Relaxed structures: amorphous Fe60Co24P16

A learned potential made each cell by melting and quenching, and DFT then relaxed it at 0 K.

A cell of the glass, with its volume free (24 Co, 60 Fe and 16 P atoms), relaxed in r2SCAN:
100
Lattice="10.5283 0 0 0 10.5283 0 0 0 10.5283" pbc="T T T"
Fe 1.909 2.985 0.017
Fe 8.025 3.217 0.431
P 6.458 5.141 0.369
Fe 10.204 9.957 0.378
Fe 0.342 7.668 0.618
Co 5.385 3.245 0.745
Fe 1.008 5.19 0.65
Fe 3.782 1.542 1.06
Fe 6.557 7.382 1.196
Fe 7.697 9.787 1.202
P 10.347 3.257 1.268
Fe 9.003 5.589 1.276
Fe 5.183 10.021 1.457
Fe 2.578 9.529 1.614
P 3.096 4.042 1.73
Fe 2.708 6.446 1.71
Fe 1.318 1.254 1.96
Fe 9.278 1.291 1.988
Fe 4.919 5.644 2.107
Fe 6.8 1.66 2.192
P 4.394 7.983 2.167
Fe 8.882 7.967 2.364
Fe 6.936 4.433 2.503
Co 0.458 6.82 2.686
Fe 0.089 9.603 2.822
Fe 4.716 3.068 2.995
Fe 8.981 3.514 3.061
Fe 0.856 4.412 3.066
Co 6.505 9.003 3.248
Co 3.677 0.987 3.318
Co 7.147 6.572 3.387
Fe 2.267 7.962 3.506
P 8.292 10.389 3.532
Fe 0.092 1.737 3.913
Co 3.166 4.887 3.859
Fe 9.365 5.939 3.976
Fe 4.2 9.419 3.985
Co 2.226 2.593 4.12
P 6.554 2.923 4.208
Fe 4.842 7.082 4.222
Fe 1.835 10.293 4.361
Fe 5.882 0.663 4.575
Co 8.283 1.758 4.622
Fe 5.47 4.868 4.865
Fe 0.267 8.108 4.957
Fe 8.219 8.548 4.979
Co 7.919 4.481 5.092
Co 1.149 5.957 5.074
Fe 10.321 3.806 5.276
Fe 4.414 2.66 5.394
Fe 9.95 10.415 5.367
P 7.025 6.718 5.525
P 3.332 5.884 5.824
Co 2.991 8.134 5.757
Co 5.717 9.032 5.859
Co 3.625 0.287 5.995
Fe 1.305 1.513 6.057
Co 2.281 3.98 6.175
P 9.428 1.919 6.465
Fe 6.795 2.822 6.532
Fe 9.22 6.36 6.471
Fe 7.719 0.158 6.595
Co 5.129 6.826 6.663
Fe 1.456 9.624 6.828
Co 9.518 8.672 6.982
P 0.514 5.039 7.141
Fe 6.889 5.263 7.241
P 3.193 2.349 7.294
Fe 1.253 7.281 7.294
Fe 8.913 4.068 7.499
Fe 4.488 4.402 7.575
Fe 7.239 7.926 7.623
Co 5.324 1.556 7.683
Fe 3.909 9.061 7.777
Fe 0.607 2.818 7.945
P 6.011 10.062 7.97
Fe 10.198 0.352 8.059
Fe 3.444 6.747 8.196
Co 2.134 0.832 8.389
Co 8.185 1.954 8.433
Co 1.999 4.744 8.768
Fe 6.384 3.629 8.996
Fe 10.163 6.396 8.952
P 10.181 8.672 9.036
Fe 8.11 9.839 8.989
Fe 5.682 6.488 9.091
Co 3.988 2.689 9.365
Co 7.98 5.648 9.41
Fe 1.906 8.894 9.423
Fe 9.967 4.103 9.638
Fe 4.042 10.461 9.717
Fe 6.086 8.874 9.882
P 2.093 6.693 9.952
Fe 6.125 1.138 10.144
Fe 10.45 1.751 10.105
Fe 3.957 5.025 10.218
Co 8.473 7.835 10.35
P 1.828 0.454 10.472
P 8.391 0.997 10.469
Co 4.019 7.862 10.452

A cell of the glass, with its volume free (24 Co, 60 Fe and 16 P atoms), relaxed in r2SCAN:
100
Lattice="10.5217 0 0 0 10.5217 0 0 0 10.5217" pbc="T T T"
Fe 6.465 2.693 0.017
Fe 7.726 0.68 0.141
Fe 9.53 9.36 0.107
Co 3.018 3.721 0.257
P 5.071 4.63 0.462
Co 4.386 8.554 0.564
Fe 6.74 8.984 0.559
P 3.304 10.491 0.695
Co 8.799 3.241 0.791
Fe 3.392 6.24 0.76
Fe 1.922 8.249 0.781
Co 6.22 6.65 0.891
Fe 10.47 6.579 0.959
P 8.401 5.585 1.137
P 1.304 4.756 1.316
Fe 5.479 0.416 1.468
Fe 1.031 0.052 1.556
Fe 0.675 2.577 1.746
Co 6.771 4.302 1.88
Co 2.875 1.759 1.982
Fe 8.394 7.85 1.977
Fe 9.316 1.14 2.119
Fe 4.947 2.805 2.063
P 0.029 8.51 2.054
P 7.15 1.933 2.207
Co 3.263 4.365 2.532
P 3.523 7.851 2.507
Co 9.936 4.66 2.653
Co 7.437 10.205 2.732
Fe 4.918 6.014 2.824
Co 5.84 8.258 2.784
Fe 1.715 6.377 2.902
Fe 3.716 10.242 3.051
Fe 7.637 5.908 3.402
Co 1.626 8.807 3.451
Fe 9.747 9.902 3.741
Fe 1.385 3.8 3.79
Fe 10.041 6.903 3.812
Fe 1.553 0.942 3.917
Co 7.952 3.215 3.863
Fe 10.103 2.207 4.149
Co 3.546 2.572 4.145
P 7.803 8.232 4.086
Fe 5.779 1.521 4.153
Fe 5.499 4.081 4.378
Co 3.871 8.272 4.622
Fe 3.438 5.549 4.718
Fe 5.84 9.673 4.733
Fe 8.047 0.931 4.869
Fe 5.933 6.854 5.017
Fe 9.813 4.645 5.083
Co 3.731 0.396 5.317
P 7.464 4.732 5.383
Fe 1.789 7.227 5.356
P 1.931 9.672 5.421
Co 10.229 8.431 5.522
P 1.514 4.794 5.832
Fe 8.345 6.776 5.838
Fe 10.457 0.323 6.045
Fe 1.837 2.373 5.994
P 4.652 2.207 6.125
Fe 7.929 9.322 6.057
Co 9.362 2.537 6.376
Fe 6.914 2.655 6.436
Fe 4.018 4.268 6.6
Co 4.327 6.937 6.802
Co 5.841 0.398 6.866
Fe 10.478 6.396 6.962
P 5.858 8.627 7.019
Fe 3.629 9.225 7.055
Fe 6.116 5.407 7.189
Co 8.495 4.631 7.342
Co 1.316 8.729 7.354
Co 2.271 6.08 7.478
Fe 8.56 0.685 7.606
Fe 0.309 4.077 7.662
Fe 3.271 1.142 7.764
Fe 9.263 8.417 7.845
Fe 0.551 1.748 8.037
P 7.892 6.621 8.048
Fe 5.337 3.301 8.436
Fe 2.592 3.439 8.42
P 0.01 10.097 8.594
P 6.65 1.343 8.718
Fe 7.252 9.447 8.706
Fe 8.63 2.844 8.903
Co 4.242 5.378 8.961
Fe 5.709 7.421 9.115
Fe 3.201 7.602 9.06
Fe 4.908 9.984 9.236
Fe 0.538 7.695 9.324
Fe 2.285 9.877 9.329
Fe 9.531 5.365 9.448
Fe 1.62 5.559 9.63
Fe 7.065 5.013 9.686
Co 0.453 3.479 9.979
Fe 1.916 1.612 10.137
Fe 4.267 1.754 10.051
Fe 8.273 7.367 10.084
Fe 10.08 1.199 10.264

A cell of the glass, with its volume free (24 Co, 60 Fe and 16 P atoms), relaxed in r2SCAN:
100
Lattice="10.5118 0 0 0 10.5118 0 0 0 10.5118" pbc="T T T"
P 0.844 0.139 0.046
Fe 5.652 2.116 0.022
Fe 5.2 6.214 0.015
Co 0.573 6.436 0.145
P 10.4 3.443 0.169
Fe 9.681 8.941 0.357
Fe 1.672 8.536 0.686
Co 8.972 4.875 0.88
Fe 2.963 6.022 0.935
Fe 3.1 0.343 1.085
P 7.33 3.302 1.148
Co 5.667 10.12 1.14
Fe 1.155 1.997 1.234
Fe 3.225 3.337 1.276
Fe 5.315 4.335 1.569
P 5.495 7.951 1.703
Fe 0.829 4.648 1.935
Fe 7.161 6.233 1.85
Fe 9.632 0.289 1.983
Fe 9.629 6.845 1.95
Fe 7.405 1.092 2.068
Fe 7.732 8.841 2.134
Co 9.369 2.809 2.195
Fe 4.955 1.777 2.416
Fe 3.491 8.58 2.516
Fe 1.664 6.989 2.71
Fe 1.395 10.113 2.675
Co 4.621 6.23 2.834
Co 10.074 8.679 3.209
P 3.561 0.205 3.332
Fe 2.521 2.289 3.328
Fe 7.041 3.361 3.276
Fe 2.753 4.835 3.381
P 0.32 1.694 3.484
Fe 8.85 4.859 3.483
Fe 5.721 10.072 3.475
P 6.412 5.412 3.962
Fe 4.777 3.509 4.06
P 10.468 6.401 4.137
Fe 8.327 7.228 4.178
Fe 5.998 7.845 4.189
Fe 0.527 3.851 4.328
Fe 8.048 9.857 4.267
Co 6.728 1.403 4.445
P 3.354 7.202 4.496
Fe 8.879 2.381 4.672
Co 1.475 8.585 4.662
Co 10.287 10.483 4.746
Co 3.881 9.248 4.942
Fe 2.043 0.524 5.025
Co 4.31 1.394 5.203
Fe 4.537 5.496 5.447
Co 1.695 5.958 5.375
Fe 2.67 3.487 5.567
Fe 7.02 3.853 5.739
Fe 9.928 8.279 5.877
Fe 9.58 4.959 5.967
Fe 7.096 6.23 5.99
Fe 0.29 1.976 6.12
Co 5.891 10.134 6.133
Fe 7.511 8.54 6.402
Fe 8.72 0.247 6.535
P 6.551 1.761 6.537
Fe 5.051 7.704 6.467
Co 4.69 3.275 6.757
P 3.493 10.084 6.84
Fe 2.351 8.017 6.918
Fe 0.786 10.056 7.039
Fe 2.438 1.557 7.166
Fe 0.967 4.09 7.168
Fe 8.898 2.681 7.464
Fe 3.159 5.652 7.488
P 0.777 6.362 7.476
Co 9.083 6.785 7.606
P 7.846 4.908 7.727
Co 5.554 5.248 7.779
Fe 4.762 1.164 7.958
P 2.923 3.464 8.105
Co 7.279 0.71 8.377
Fe 6.573 3.049 8.404
Fe 6.847 7.066 8.39
Fe 5.848 9.297 8.533
P 4.518 7.249 8.608
Co 8.423 8.935 8.558
Co 0.247 8.283 8.711
Co 9.774 0.3 8.784
Fe 0.664 2.165 8.895
Fe 9.83 4.726 8.881
Fe 2.409 9.964 8.933
Fe 2.341 7.197 9.244
Co 4.371 4.13 9.705
Fe 2.984 1.896 9.77
P 4.53 0.129 9.895
Fe 1.792 4.337 9.908
Fe 7.018 4.817 9.96
Fe 8.819 6.805 9.995
Fe 8.574 2.133 10.116
Co 4.106 8.494 10.444
Co 6.943 8.134 10.489
Co 7.772 10.38 10.481

A cell of the glass, with its volume free (24 Co, 60 Fe and 16 P atoms), relaxed in r2SCAN:
100
Lattice="10.5273 0 0 0 10.5273 0 0 0 10.5273" pbc="T T T"
Co 8.571 1.506 0.06
Fe 1.993 8.258 0.149
Fe 3.191 1.805 0.173
Fe 4.88 3.791 0.204
Co 3.884 10.018 0.231
Co 0.647 1.983 0.288
Fe 2.748 5.932 0.576
Fe 7.656 9.765 0.754
Fe 10.075 10.153 0.855
P 5.069 5.892 0.976
P 1.766 0.239 1.059
Co 9.136 7.644 1.086
P 6.904 2.402 1.262
Fe 0.826 4.373 1.311
Fe 8.986 5.249 1.339
Fe 6.974 7.049 1.422
P 5.462 8.936 1.59
Co 0.805 6.987 1.751
Fe 9.545 2.84 1.957
Fe 6.621 4.587 2.033
Fe 5.959 0.522 2.312
Fe 2.214 2.617 2.339
Co 4.664 2.593 2.254
Fe 3.483 7.69 2.349
Co 8.354 0.697 2.548
Co 3.925 4.853 2.49
Fe 3.508 0.323 2.556
Co 1.594 9.299 2.619
Fe 0.318 0.92 2.947
Fe 9.808 8.62 3.05
Fe 7.296 8.861 3.116
P 1.952 5.102 3.271
Co 5.502 6.737 3.346
Fe 10.264 5.696 3.393
Co 6.916 2.485 3.474
P 8.382 4.168 3.569
Fe 7.929 6.452 3.655
Co 4.912 9.33 3.82
Fe 1.588 7.294 3.965
Fe 0.55 3.288 4.081
Fe 5.571 4.313 4.182
Fe 2.319 1.005 4.539
Fe 4.891 1.613 4.54
P 9.203 10.525 4.459
Co 9.04 2.187 4.563
Fe 3.167 3.514 4.606
P 2.885 9.089 4.599
Fe 6.782 0.195 4.837
Fe 3.686 6.089 4.756
Fe 0.613 9.455 4.89
Fe 10.06 7.248 5.343
Fe 6.091 7.838 5.322
Co 8.297 8.782 5.378
Co 9.435 4.72 5.52
Fe 1.318 5.392 5.641
Fe 0.295 1.089 5.887
P 7.991 6.282 5.913
Fe 7.287 3.041 5.995
P 1.479 3.067 6.185
P 4.974 3.307 6.169
Fe 4.462 9.896 6.279
Fe 1.834 7.75 6.356
Fe 5.811 5.646 6.516
Co 3.302 1.783 6.571
Fe 8.441 0.728 6.655
P 6.727 9.579 6.947
Fe 1.979 10.137 6.918
P 3.719 6.648 6.962
Fe 9.733 2.868 7.051
Fe 10.043 9.263 7.113
Fe 5.865 1.274 7.244
Fe 3.229 4.325 7.257
Fe 10.196 6.592 7.646
Fe 7.896 7.631 7.627
Fe 8.274 4.734 7.749
Fe 5.489 7.771 7.843
Co 0.665 4.475 7.873
Fe 5.879 3.794 8.259
Fe 1.567 2.16 8.403
Fe 7.846 2.321 8.479
Fe 2.091 6.277 8.499
P 1.077 8.326 8.485
Co 3.341 8.579 8.497
Fe 3.671 0.513 8.557
Fe 10.019 0.945 8.714
P 3.94 2.787 8.784
P 6.601 5.914 8.801
Co 7.92 10.34 8.861
Fe 4.369 5.732 9.09
Fe 5.593 9.769 9.078
Co 1.514 10.353 9.422
Fe 9.546 8.609 9.501
Fe 9.86 3.618 9.725
Co 8.583 6.114 9.698
Fe 7.1 7.992 9.83
Co 2.206 4.009 9.858
Fe 5.739 1.552 9.971
Fe 0.332 6.093 10.088
Co 7.453 3.922 10.222
Co 4.647 7.736 10.439
